Relaxed structures from a DFT study of N on O's site in amorphous In-Ga oxide (In:Ga = 3:1)

They can include metastable forms and reference structures, such as a clean host or a free molecule. Learned potentials proposed many of the starting structures, and made any amorphous part.

A periodic cell (Ga18In54NO107, charge +1), relaxed in r2SCAN:
180
Lattice="13.2832 0 0 0 13.2832 0 0 0 13.2832" pbc="T T T"
O 13.217 0.392 0.05
O 6.913 4.715 0.022
In 10.88 2.044 0.149
In 0.707 2.636 0.121
O 11.421 8.864 0.113
O 5.127 2.293 0.233
O 3.978 4.784 0.275
O 13.087 5.119 0.325
O 5.77 7.516 0.332
O 12.916 11.097 0.35
O 10.294 11.471 0.264
In 12.386 7.138 1.018
O 5.232 12.641 0.96
Ga 9.31 12.803 1.209
Ga 11.377 10.29 1.313
In 3.832 1.065 1.419
In 9.559 5.352 1.405
O 3.12 8.806 1.403
O 2.214 12.943 1.406
Ga 8.488 8.872 1.477
O 12.27 2.794 1.596
In 6.611 3.394 1.623
O 10.544 0.738 1.737
O 7.496 1.503 1.667
O 6.928 9.785 1.724
In 2.945 10.989 1.813
In 0.207 12.578 2.037
O 1.703 3.162 2.064
O 8.683 7.159 2.101
In 5.202 8.489 2.064
In 3.234 4.694 2.348
O 9.905 9.614 2.446
In 13.07 4.581 2.518
O 11.289 5.815 2.518
O 1.436 5.868 2.531
In 6.418 11.646 2.496
O 8.105 4.513 2.687
O 4.94 3.55 2.816
N 12.583 8.382 2.813
O 11.791 11.456 2.797
O 4.032 6.62 2.879
In 2.151 7.758 2.924
O 4.624 10.523 2.883
O 1.25 10.893 2.885
O 8.551 12.31 2.874
O 3.346 1.13 3.411
In 11.593 1.821 3.389
O 0.006 0.622 3.707
In 7.926 1.009 3.719
In 10.671 7.834 3.729
In 7.544 6.221 3.761
O 6.195 7.913 3.871
O 6.09 13.151 3.897
In 1.614 2.265 4.049
O 0.339 8.082 3.98
In 10.052 11.267 4.027
In 13.103 10.222 4.13
O 9.745 2.079 4.2
O 12.895 3.384 4.306
O 3.435 8.63 4.477
Ga 4.426 0.218 4.561
Ga 4.565 7.041 4.649
O 8.803 7.759 4.83
Ga 4.392 10.236 4.779
O 7.065 2.544 4.893
In 5.119 3.505 4.904
O 2.966 3.901 4.852
O 5.685 5.578 4.909
O 6.266 10.415 4.91
O 11.31 9.612 5.008
Ga 7.347 8.891 5.216
O 3.691 11.946 5.206
O 11.351 6.7 5.379
In 8.963 3.452 5.509
O 8.729 10.398 5.482
O 8.255 5.354 5.566
O 10.974 12.412 5.626
O 0.483 11.345 5.745
O 4.558 1.573 5.849
In 13.034 0.039 5.917
O 8.207 0.22 5.894
O 1.481 1.434 6.001
In 13.178 7.211 6.08
O 3.519 6.713 6.284
In 7.239 11.708 6.261
O 11.772 1.699 6.405
In 12.396 3.714 6.44
O 0.58 5.277 6.403
In 9.676 6.623 6.623
O 6.52 7.967 6.649
In 2.572 4.89 6.709
O 4.262 9.764 6.686
O 1.232 8.717 6.757
In 10.416 10.205 6.781
In 6.669 1.588 6.877
Ga 3.047 1.682 6.942
O 10.45 4.471 6.899
In 6.515 5.818 6.884
In 10.037 0.592 6.955
O 5.915 3.756 6.982
Ga 3.047 8.378 6.997
O 5.788 12.812 7.234
Ga 0.578 10.454 7.331
In 3.865 11.796 7.311
O 8.727 2.365 7.409
O 10.138 8.363 7.778
O 3.102 3.245 7.915
O 7.426 10.479 8.009
O 13.06 12.694 8.043
O 9.877 11.781 8.085
O 3.204 0.338 8.164
O 8.29 5.979 8.197
O 12.634 7.005 8.184
O 12.24 10.054 8.198
In 5.804 9.178 8.308
O 2.041 11.041 8.253
O 12.957 3.824 8.576
In 9.162 4.058 8.634
O 5.4 5.797 8.722
O 5.996 1.706 8.845
O 3.677 8.36 8.807
Ga 11.628 8.368 8.869
Ga 0.142 5.587 9.025
In 5.44 3.639 9.084
O 2.053 5.457 9.057
O 10.751 0.838 9.236
O 4.781 11.092 9.176
In 1.446 13.127 9.16
Ga 8.453 11.254 9.272
In 11.548 11.985 9.322
In 5.683 13.071 9.473
O 7.798 12.927 9.656
In 2.09 3.374 9.841
O 6.889 8.176 9.795
In 12.114 2.364 9.892
O 7.359 4.252 9.903
Ga 7.208 6.293 9.866
In 3.854 6.563 9.927
O 0.856 1.683 9.969
In 2.989 10.249 10
O 10.306 3.645 10.337
In 9.139 0.839 10.646
O 4.066 3.51 10.664
O 11.463 8.506 10.658
O 9.483 10.933 10.737
O 2.401 12.282 10.742
O 12.955 5.713 10.799
O 1.423 9.353 10.978
O 12.469 11.582 11.078
O 8.625 6.277 11.169
O 5.671 6.359 11.226
O 4.351 9.407 11.528
O 5.318 13.245 11.501
In 8.248 4.104 11.787
O 2.983 6.813 11.76
In 6.29 8.507 11.781
O 6.759 10.562 11.789
O 7.973 1.987 11.866
In 9.912 7.822 11.851
In 12.897 9.536 11.943
O 12.326 2.808 12
O 1.823 3.863 11.97
In 11.501 4.766 11.976
O 10.618 0.464 12.086
In 1.228 5.886 12.241
Ga 8.525 10.919 12.322
In 4.939 11.41 12.35
Ga 3.698 3.22 12.473
In 2.638 8.727 12.625
Ga 11.846 12.414 12.619
In 1.834 12.876 12.582
O 8.581 9.046 12.891
In 6.593 0.807 12.998
O 2.624 1.643 12.967
Ga 5.421 5.802 12.968
O 2.96 11.013 13.024
O 10.686 6.351 13.087
O 0.705 7.832 13.095
O 9.825 3.837 13.221
O 8.002 12.505 13.241

A periodic cell (Ga18In54NO107, charge +1), relaxed in HSE06:
180
Lattice="13.2832 0 0 0 13.2832 0 0 0 13.2832" pbc="T T T"
O 13.214 0.388 0.048
O 6.892 4.687 0
In 10.883 2.062 0.138
In 0.709 2.631 0.109
O 11.444 8.878 0.126
O 5.114 2.268 0.233
O 3.979 4.768 0.265
O 13.091 5.136 0.32
O 5.741 7.509 0.335
O 12.929 11.107 0.34
O 10.325 11.502 0.29
In 12.39 7.154 1.022
O 5.236 12.641 0.953
Ga 9.323 12.805 1.217
Ga 11.388 10.304 1.318
In 3.83 1.028 1.397
In 9.587 5.369 1.414
O 3.116 8.797 1.403
O 2.21 12.923 1.409
Ga 8.508 8.877 1.517
O 12.283 2.798 1.575
In 6.606 3.4 1.62
O 10.503 0.794 1.732
O 7.469 1.516 1.676
O 6.943 9.77 1.791
In 2.932 10.966 1.821
In 0.208 12.576 2.04
O 1.705 3.167 2.059
O 8.736 7.171 2.148
In 5.206 8.487 2.074
In 3.243 4.691 2.329
In 13.086 4.581 2.502
O 11.318 5.804 2.504
O 1.456 5.856 2.538
O 9.926 9.63 2.467
In 6.421 11.65 2.475
O 8.094 4.549 2.651
O 4.962 3.601 2.825
N 12.588 8.366 2.838
O 11.799 11.464 2.802
O 4.036 6.615 2.885
In 2.168 7.739 2.929
O 4.625 10.526 2.876
O 1.246 10.901 2.891
O 8.567 12.323 2.884
O 3.37 1.134 3.385
In 11.586 1.844 3.366
O 13.269 0.636 3.683
In 7.928 1.014 3.714
In 10.675 7.86 3.746
In 7.556 6.222 3.771
O 6.202 7.893 3.873
O 6.104 13.138 3.884
In 1.62 2.257 4.021
O 0.341 8.076 3.953
In 10.062 11.28 4.042
In 13.101 10.218 4.121
O 9.747 2.087 4.211
O 12.886 3.386 4.287
Ga 4.44 0.218 4.544
O 3.459 8.627 4.466
Ga 4.57 7.031 4.651
Ga 4.405 10.237 4.78
O 7.068 2.537 4.895
In 5.127 3.508 4.906
O 2.977 3.873 4.86
O 5.687 5.576 4.937
O 8.804 7.765 4.854
O 6.272 10.402 4.938
O 11.312 9.639 5.014
Ga 7.341 8.881 5.23
O 3.72 11.949 5.211
O 11.352 6.741 5.394
In 8.951 3.451 5.516
O 8.739 10.409 5.496
O 8.255 5.352 5.564
O 10.969 12.441 5.629
O 0.458 11.349 5.735
O 4.57 1.569 5.834
In 13.034 0.049 5.899
O 8.202 0.224 5.918
O 1.493 1.412 5.948
In 13.184 7.208 6.086
O 3.492 6.706 6.271
In 7.248 11.706 6.27
O 11.785 1.706 6.41
In 12.379 3.723 6.42
O 0.573 5.275 6.376
In 9.673 6.622 6.62
In 2.557 4.88 6.679
O 6.511 7.958 6.661
O 1.237 8.719 6.73
O 4.255 9.766 6.688
In 10.416 10.188 6.79
In 10.044 0.617 6.931
In 6.669 1.588 6.876
Ga 3.043 1.689 6.904
O 10.439 4.48 6.88
In 6.514 5.809 6.898
O 5.926 3.746 6.994
Ga 3.047 8.374 6.99
O 5.801 12.805 7.245
Ga 0.594 10.452 7.311
In 3.876 11.801 7.313
O 8.737 2.379 7.408
O 10.164 8.35 7.778
O 3.066 3.244 7.884
O 7.418 10.491 8.023
O 13.1 12.721 8.032
O 3.192 0.342 8.122
O 9.909 11.749 8.113
O 8.287 5.976 8.195
O 12.674 7.022 8.194
O 12.261 10.056 8.188
O 2.048 11.041 8.242
In 5.797 9.186 8.297
O 12.897 3.848 8.546
In 9.17 4.068 8.631
O 5.393 5.771 8.731
O 6.014 1.692 8.843
O 3.668 8.352 8.796
Ga 11.649 8.374 8.874
Ga 0.135 5.578 9.028
In 5.473 3.624 9.1
O 2.042 5.435 9.068
O 10.766 0.852 9.24
O 4.77 11.101 9.18
In 1.47 13.164 9.152
Ga 8.482 11.228 9.283
In 11.602 12.017 9.279
In 5.735 13.054 9.469
O 7.837 12.902 9.692
In 2.12 3.375 9.836
O 6.832 8.171 9.798
O 0.855 1.724 9.921
In 12.115 2.397 9.88
O 7.373 4.26 9.91
Ga 7.205 6.299 9.873
In 3.842 6.563 9.907
In 2.964 10.258 9.992
O 10.303 3.662 10.33
In 9.159 0.853 10.646
O 4.077 3.461 10.657
O 11.462 8.487 10.662
O 2.352 12.289 10.748
O 12.955 5.691 10.8
O 9.397 10.805 10.777
O 1.405 9.389 11
O 12.399 11.571 11.072
O 8.611 6.3 11.174
O 5.646 6.354 11.228
O 4.293 9.415 11.511
O 5.363 13.218 11.492
O 2.953 6.819 11.725
In 8.253 4.107 11.79
In 6.193 8.484 11.766
O 7.981 1.985 11.859
In 9.897 7.842 11.856
In 12.876 9.544 11.939
O 6.688 10.496 11.92
O 12.325 2.82 11.991
O 1.833 3.855 11.97
In 11.506 4.78 11.991
O 10.609 0.478 12.096
In 1.222 5.877 12.23
Ga 8.46 10.884 12.349
In 4.904 11.421 12.355
Ga 3.697 3.197 12.472
In 2.611 8.719 12.621
Ga 11.831 12.417 12.621
In 1.807 12.855 12.598
In 6.606 0.806 12.998
O 2.61 1.625 12.969
Ga 5.417 5.79 12.968
O 8.619 9.052 12.951
O 2.957 11.019 13.039
O 10.684 6.369 13.082
O 0.704 7.817 13.09
O 9.831 3.856 13.219
O 7.998 12.485 13.268

A periodic cell (Ga18In54NO107, net moment 1 μB), relaxed in r2SCAN:
180
Lattice="13.2832 0 0 0 13.2832 0 0 0 13.2832" pbc="T T T"
O 13.174 0.4 0.048
O 6.923 4.734 0.026
O 7.985 12.451 0.017
In 10.881 2.042 0.125
In 0.708 2.605 0.108
O 5.116 2.286 0.235
O 3.988 4.773 0.279
O 13.014 5.182 0.281
O 12.94 11.093 0.3
O 10.331 11.482 0.265
O 5.711 7.514 0.364
In 12.242 7.201 0.839
O 5.2 12.651 0.956
Ga 9.345 12.759 1.226
Ga 11.42 10.21 1.302
In 3.798 1.05 1.403
In 9.517 5.381 1.351
O 2.171 12.936 1.421
O 3.053 8.783 1.451
Ga 8.404 8.862 1.482
O 12.276 2.815 1.574
In 6.598 3.398 1.614
O 10.512 0.776 1.726
O 7.468 1.51 1.659
O 6.843 9.784 1.722
In 2.9 10.972 1.844
O 1.733 3.141 2.03
In 0.155 12.559 2.044
O 8.647 7.155 2.095
In 5.139 8.49 2.099
In 3.228 4.702 2.334
N 12.181 8.647 2.386
O 9.785 9.685 2.388
In 13.031 4.64 2.462
O 1.431 5.858 2.499
O 11.255 5.855 2.468
In 6.4 11.657 2.477
O 8.11 4.504 2.672
O 4.943 3.578 2.82
O 11.755 11.49 2.786
O 4.012 6.615 2.93
O 4.591 10.555 2.91
O 1.197 10.891 2.886
O 8.543 12.326 2.885
In 2.126 7.736 3.033
O 3.35 1.134 3.406
In 11.601 1.847 3.379
O 0.003 0.635 3.699
In 7.926 1.01 3.699
In 10.691 7.806 3.695
In 7.559 6.211 3.758
O 6.221 7.904 3.865
O 6.09 13.155 3.89
In 1.611 2.282 4.024
In 10.041 11.228 3.993
In 13.091 10.06 4.08
O 9.743 2.079 4.179
O 12.906 3.425 4.261
O 0.597 8.118 4.318
O 3.53 8.634 4.534
Ga 4.428 0.221 4.553
Ga 4.612 7.043 4.679
O 8.82 7.747 4.812
Ga 4.423 10.255 4.814
O 7.075 2.541 4.89
In 5.129 3.5 4.901
O 2.98 3.885 4.875
O 5.715 5.564 4.922
O 11.26 9.588 4.942
O 6.289 10.42 4.919
Ga 7.372 8.887 5.214
O 3.712 11.961 5.247
O 11.399 6.693 5.338
In 8.98 3.452 5.489
O 8.737 10.388 5.496
O 8.277 5.349 5.565
O 0.445 11.259 5.719
O 10.968 12.34 5.692
O 8.225 0.219 5.896
O 4.58 1.565 5.853
In 13.063 13.268 5.867
O 1.493 1.428 5.972
In 13.266 7.173 6.061
O 11.779 1.679 6.267
O 3.578 6.693 6.318
In 7.274 11.699 6.281
In 12.416 3.688 6.407
O 0.617 5.227 6.457
In 9.725 6.63 6.587
O 6.529 7.961 6.644
In 2.618 4.882 6.733
O 4.3 9.794 6.735
In 10.477 10.254 6.745
In 10.063 0.611 6.921
In 6.69 1.587 6.876
Ga 3.048 1.69 6.919
O 10.476 4.461 6.875
In 6.54 5.809 6.893
O 5.927 3.737 6.997
Ga 3.119 8.365 7.021
O 1.307 8.645 6.99
Ga 0.667 10.387 7.301
O 5.845 12.821 7.274
O 8.754 2.372 7.394
In 3.913 11.827 7.35
O 10.162 8.393 7.712
O 3.134 3.231 7.932
O 7.431 10.492 8.038
O 13.114 12.826 8.012
O 12.596 6.941 8.114
O 3.241 0.376 8.167
O 8.318 5.995 8.18
O 12.296 10.073 8.161
O 9.895 11.729 8.163
In 5.832 9.176 8.322
O 2.059 11.099 8.259
O 12.956 3.776 8.543
In 9.178 4.076 8.611
O 5.426 5.782 8.738
O 3.751 8.354 8.835
Ga 11.662 8.364 8.78
O 6.152 1.686 8.899
Ga 0.147 5.55 8.959
In 5.465 3.601 9.095
O 2.067 5.443 9.06
O 10.766 0.867 9.174
O 4.803 11.112 9.214
In 11.642 12.036 9.227
In 1.502 13.146 9.17
Ga 8.516 11.124 9.339
In 5.804 13.037 9.511
O 6.888 8.184 9.825
In 12.142 2.36 9.895
In 2.11 3.375 9.857
O 7.374 4.255 9.885
Ga 7.207 6.303 9.859
O 7.89 12.789 9.852
O 0.884 1.687 10.006
In 3.874 6.559 9.951
In 3.006 10.235 9.989
O 10.285 3.599 10.321
In 9.161 0.938 10.591
O 11.524 8.402 10.556
O 4.084 3.499 10.673
O 12.964 5.636 10.741
O 9.388 10.504 10.804
O 2.402 12.27 10.771
O 1.425 9.362 10.944
O 12.426 11.604 11.033
O 8.629 6.292 11.124
O 5.669 6.362 11.243
O 5.32 13.264 11.507
O 4.31 9.396 11.555
In 9.852 7.959 11.73
In 8.237 4.122 11.775
O 2.959 6.812 11.768
In 6.266 8.517 11.819
In 12.864 9.551 11.826
O 6.671 10.586 11.803
O 7.963 1.997 11.86
In 11.461 4.791 11.936
O 10.613 0.473 12.037
O 12.323 2.829 11.991
O 1.833 3.865 11.993
In 1.194 5.89 12.211
Ga 8.433 10.872 12.345
In 4.867 11.435 12.347
Ga 3.699 3.203 12.483
In 2.588 8.73 12.644
Ga 11.811 12.392 12.61
In 1.763 12.826 12.604
O 2.614 1.61 12.942
O 8.423 8.984 12.902
In 6.604 0.791 13.006
Ga 5.413 5.808 12.983
O 10.585 6.393 12.991
O 0.638 7.85 13.013
O 11.284 8.962 13.129
O 2.917 10.992 13.057
O 9.824 3.844 13.197

A periodic cell (Ga18In54NO107, net moment 1 μB), relaxed in HSE06:
180
Lattice="13.2832 0 0 0 13.2832 0 0 0 13.2832" pbc="T T T"
O 6.898 4.702 0.002
O 8.003 12.449 0.009
O 13.182 0.396 0.053
In 10.882 2.063 0.114
In 0.709 2.601 0.1
O 5.106 2.263 0.239
O 3.986 4.76 0.27
O 13.019 5.197 0.276
O 12.957 11.1 0.296
O 10.362 11.504 0.289
O 5.691 7.508 0.366
In 12.241 7.21 0.825
O 5.22 12.651 0.95
Ga 9.357 12.763 1.227
Ga 11.433 10.22 1.303
In 3.803 1.014 1.389
In 9.542 5.396 1.358
O 2.175 12.913 1.43
O 3.05 8.771 1.452
Ga 8.419 8.865 1.511
O 12.282 2.823 1.554
In 6.592 3.404 1.613
O 10.478 0.824 1.717
O 7.448 1.522 1.666
O 6.855 9.772 1.776
In 2.888 10.944 1.852
O 1.726 3.15 2.033
O 8.683 7.161 2.124
In 5.142 8.484 2.109
In 0.161 12.553 2.056
In 3.232 4.7 2.317
N 12.168 8.639 2.384
O 9.803 9.694 2.401
In 13.043 4.641 2.451
O 1.443 5.848 2.512
O 11.277 5.852 2.458
In 6.4 11.654 2.472
O 8.101 4.533 2.64
O 4.959 3.624 2.828
O 11.764 11.493 2.792
O 4.011 6.608 2.938
O 4.59 10.557 2.904
O 1.192 10.889 2.891
O 8.557 12.338 2.887
In 2.138 7.72 3.042
O 3.372 1.139 3.386
In 11.593 1.865 3.35
O 13.263 0.646 3.683
In 7.928 1.013 3.695
In 10.694 7.821 3.707
In 7.567 6.212 3.762
O 6.227 7.884 3.866
O 6.102 13.146 3.88
In 1.614 2.275 4.003
In 10.051 11.233 3.998
In 13.101 10.059 4.09
O 9.75 2.073 4.203
O 12.889 3.422 4.245
O 0.61 8.124 4.313
Ga 4.44 0.221 4.542
O 3.557 8.633 4.519
Ga 4.615 7.033 4.683
O 8.823 7.751 4.824
Ga 4.435 10.254 4.816
O 7.076 2.534 4.889
In 5.134 3.503 4.904
O 2.989 3.855 4.889
O 5.713 5.561 4.949
O 11.267 9.61 4.941
O 6.295 10.409 4.942
Ga 7.369 8.877 5.225
O 11.402 6.727 5.346
O 3.74 11.962 5.251
In 8.965 3.453 5.493
O 8.746 10.398 5.502
O 8.275 5.349 5.557
O 0.431 11.274 5.719
O 10.96 12.357 5.708
O 4.59 1.563 5.841
O 8.219 0.222 5.925
O 1.505 1.404 5.925
In 13.06 13.28 5.864
In 13.277 7.178 6.054
O 11.798 1.687 6.302
O 3.548 6.692 6.309
In 7.282 11.694 6.291
In 12.399 3.705 6.389
O 0.61 5.228 6.418
In 9.723 6.63 6.577
In 2.599 4.876 6.708
O 6.523 7.95 6.651
O 4.293 9.793 6.74
In 10.481 10.25 6.746
In 10.067 0.642 6.898
In 6.689 1.585 6.877
Ga 3.044 1.697 6.887
O 10.464 4.471 6.853
In 6.542 5.799 6.904
O 5.939 3.726 7.008
Ga 3.113 8.365 7.024
O 1.309 8.663 6.968
Ga 0.674 10.401 7.297
O 5.853 12.812 7.282
O 8.76 2.389 7.39
In 3.92 11.83 7.353
O 10.184 8.383 7.697
O 3.099 3.232 7.902
O 7.419 10.491 8.046
O 13.14 12.825 8.014
O 3.224 0.377 8.13
O 12.637 6.96 8.118
O 8.316 5.989 8.176
O 12.305 10.075 8.15
O 9.915 11.686 8.195
In 5.822 9.175 8.31
O 2.067 11.101 8.26
O 12.901 3.806 8.517
In 9.189 4.087 8.607
O 5.425 5.761 8.748
O 3.745 8.348 8.83
Ga 11.675 8.366 8.774
O 6.156 1.672 8.893
Ga 0.141 5.549 8.967
In 5.496 3.591 9.11
O 2.058 5.425 9.068
O 10.765 0.876 9.187
O 4.791 11.122 9.219
In 11.667 12.052 9.205
In 1.516 13.175 9.168
Ga 8.529 11.091 9.343
In 5.834 13.023 9.509
In 2.135 3.378 9.85
O 6.835 8.178 9.827
O 0.877 1.726 9.95
In 12.134 2.392 9.88
O 7.39 4.258 9.892
Ga 7.205 6.308 9.864
In 3.87 6.562 9.939
O 7.906 12.753 9.876
In 2.991 10.248 9.99
O 10.303 3.649 10.309
O 11.509 8.408 10.549
In 9.171 0.894 10.614
O 4.092 3.451 10.665
O 12.965 5.632 10.745
O 9.316 10.424 10.827
O 2.358 12.284 10.781
O 1.417 9.4 10.968
O 12.367 11.592 11.031
O 8.611 6.316 11.134
O 5.646 6.359 11.246
O 4.273 9.4 11.547
O 5.357 13.241 11.504
O 2.933 6.817 11.738
In 9.843 7.98 11.736
In 8.242 4.122 11.777
In 6.206 8.499 11.812
In 12.848 9.555 11.815
O 7.979 1.99 11.851
In 11.466 4.803 11.937
O 6.623 10.539 11.892
O 12.322 2.838 11.981
O 1.839 3.856 11.991
O 10.621 0.485 12.053
In 1.191 5.881 12.202
Ga 8.387 10.842 12.363
In 4.85 11.444 12.356
Ga 3.697 3.183 12.483
In 2.571 8.723 12.64
Ga 11.816 12.396 12.617
In 1.75 12.805 12.626
O 8.439 8.984 12.944
In 6.616 0.793 13.008
O 2.603 1.599 12.955
Ga 5.409 5.799 12.983
O 10.588 6.404 12.983
O 0.637 7.84 13.005
O 11.297 8.973 13.126
O 2.928 10.997 13.072
O 9.826 3.862 13.192

A periodic cell (Ga18In54NO107, charge -1), relaxed in r2SCAN:
180
Lattice="13.2832 0 0 0 13.2832 0 0 0 13.2832" pbc="T T T"
O 6.93 4.741 0.021
O 8.041 12.41 0.023
O 13.091 0.466 0.112
In 10.905 2.035 0.127
In 0.73 2.56 0.101
O 13.237 11.195 0.104
O 5.135 2.28 0.232
O 3.992 4.762 0.279
O 13.003 5.227 0.296
O 10.486 11.513 0.312
O 5.665 7.517 0.363
In 12.269 7.268 0.868
O 5.228 12.658 0.929
Ga 9.403 12.719 1.241
In 3.769 1.003 1.338
In 9.515 5.399 1.344
Ga 11.282 10.081 1.401
O 2.142 12.91 1.367
O 2.999 8.764 1.484
Ga 8.307 8.863 1.473
O 12.268 2.835 1.582
In 6.588 3.4 1.603
O 7.464 1.519 1.655
O 6.745 9.794 1.652
O 10.456 0.829 1.752
In 2.853 10.949 1.88
O 1.726 3.133 2.033
O 8.579 7.153 2.044
In 5.084 8.49 2.112
In 0.126 12.572 2.069
In 3.223 4.686 2.326
N 12.214 8.694 2.39
O 9.614 9.775 2.377
In 13.009 4.649 2.455
O 1.424 5.831 2.514
O 11.229 5.85 2.494
In 6.395 11.66 2.47
O 8.117 4.497 2.671
O 11.729 11.493 2.74
O 4.953 3.602 2.829
O 4.004 6.595 2.937
O 4.571 10.593 2.916
O 8.539 12.346 2.888
O 1.212 11.009 3.001
In 2.099 7.697 3.061
O 3.348 1.119 3.362
In 11.596 1.869 3.382
O 13.274 0.651 3.708
In 7.932 1.018 3.682
In 7.565 6.214 3.742
In 10.736 7.817 3.669
O 6.237 7.905 3.846
O 6.093 13.159 3.887
In 1.615 2.276 4.016
In 13.107 9.943 4.01
In 10.041 11.243 4.001
O 9.751 2.062 4.226
O 12.908 3.436 4.268
Ga 4.423 0.227 4.528
O 0.77 8.126 4.512
O 3.587 8.638 4.496
Ga 4.624 7.044 4.675
O 8.843 7.746 4.778
Ga 4.431 10.266 4.814
O 7.075 2.545 4.881
In 5.131 3.506 4.902
O 2.982 3.876 4.888
O 5.723 5.57 4.931
O 11.246 9.611 4.918
O 6.298 10.42 4.907
Ga 7.394 8.888 5.196
O 11.426 6.721 5.343
O 3.723 11.973 5.256
In 8.969 3.47 5.48
O 8.738 10.386 5.506
O 8.278 5.366 5.562
O 0.401 11.199 5.71
O 10.964 12.355 5.687
O 4.58 1.563 5.841
O 8.22 0.223 5.895
In 13.08 13.231 5.852
O 1.515 1.4 5.952
In 0 7.158 6.123
O 11.81 1.668 6.267
O 3.578 6.698 6.313
In 7.277 11.699 6.275
In 12.419 3.677 6.41
O 0.623 5.206 6.508
In 9.74 6.641 6.568
O 6.55 7.967 6.634
In 2.631 4.88 6.741
O 4.294 9.793 6.734
In 10.501 10.256 6.732
In 10.068 0.642 6.886
In 6.692 1.588 6.866
Ga 3.051 1.683 6.919
O 10.479 4.466 6.862
In 6.548 5.815 6.897
O 5.933 3.736 6.995
Ga 3.123 8.359 7.039
O 1.317 8.618 7.14
Ga 0.677 10.374 7.301
O 5.854 12.825 7.276
O 8.753 2.386 7.383
In 3.919 11.836 7.353
O 10.158 8.4 7.703
O 3.136 3.223 7.936
O 7.427 10.502 8.041
O 13.154 12.835 8.002
O 12.554 6.911 8.133
O 3.251 0.383 8.183
O 8.329 5.998 8.177
O 12.294 10.075 8.158
O 9.898 11.722 8.15
In 5.846 9.172 8.317
O 2.066 11.113 8.259
O 12.931 3.767 8.551
In 9.191 4.082 8.606
O 5.424 5.775 8.733
O 3.79 8.34 8.837
Ga 11.655 8.369 8.776
O 6.176 1.687 8.896
Ga 0.142 5.533 8.963
O 10.767 0.882 9.146
In 5.475 3.598 9.099
O 2.066 5.437 9.069
O 4.81 11.115 9.207
In 11.651 12.07 9.181
In 1.524 13.136 9.208
Ga 8.535 11.121 9.328
In 5.833 13.031 9.506
O 6.898 8.179 9.825
In 12.139 2.362 9.912
In 2.117 3.368 9.87
O 7.381 4.263 9.886
Ga 7.23 6.305 9.865
O 7.916 12.783 9.862
O 0.882 1.685 10
In 3.882 6.546 9.959
In 3.019 10.212 9.965
O 10.262 3.577 10.328
O 11.533 8.409 10.547
In 9.172 0.963 10.577
O 4.093 3.509 10.676
O 12.953 5.633 10.742
O 9.37 10.472 10.804
O 2.425 12.248 10.814
O 1.437 9.37 10.928
O 12.425 11.653 10.987
O 8.655 6.296 11.124
O 5.683 6.356 11.243
O 4.302 9.373 11.525
O 5.361 13.269 11.499
In 9.864 7.988 11.736
In 8.252 4.119 11.775
O 2.967 6.799 11.773
In 6.243 8.512 11.815
In 12.875 9.576 11.805
O 6.626 10.59 11.752
O 7.964 1.996 11.861
O 10.616 0.486 12.017
O 12.331 2.851 11.994
O 1.822 3.877 11.984
In 11.469 4.816 11.974
In 1.185 5.892 12.208
Ga 8.363 10.857 12.3
In 4.837 11.455 12.326
Ga 3.7 3.187 12.489
In 2.591 8.72 12.644
Ga 11.835 12.41 12.597
In 1.571 12.542 12.631
O 2.622 1.632 12.931
O 8.389 8.993 12.89
In 6.63 0.778 13.02
Ga 5.41 5.805 12.984
O 10.596 6.437 13.016
O 0.641 7.856 12.971
O 11.289 9.028 13.081
O 2.971 10.911 13.101
O 9.84 3.855 13.196
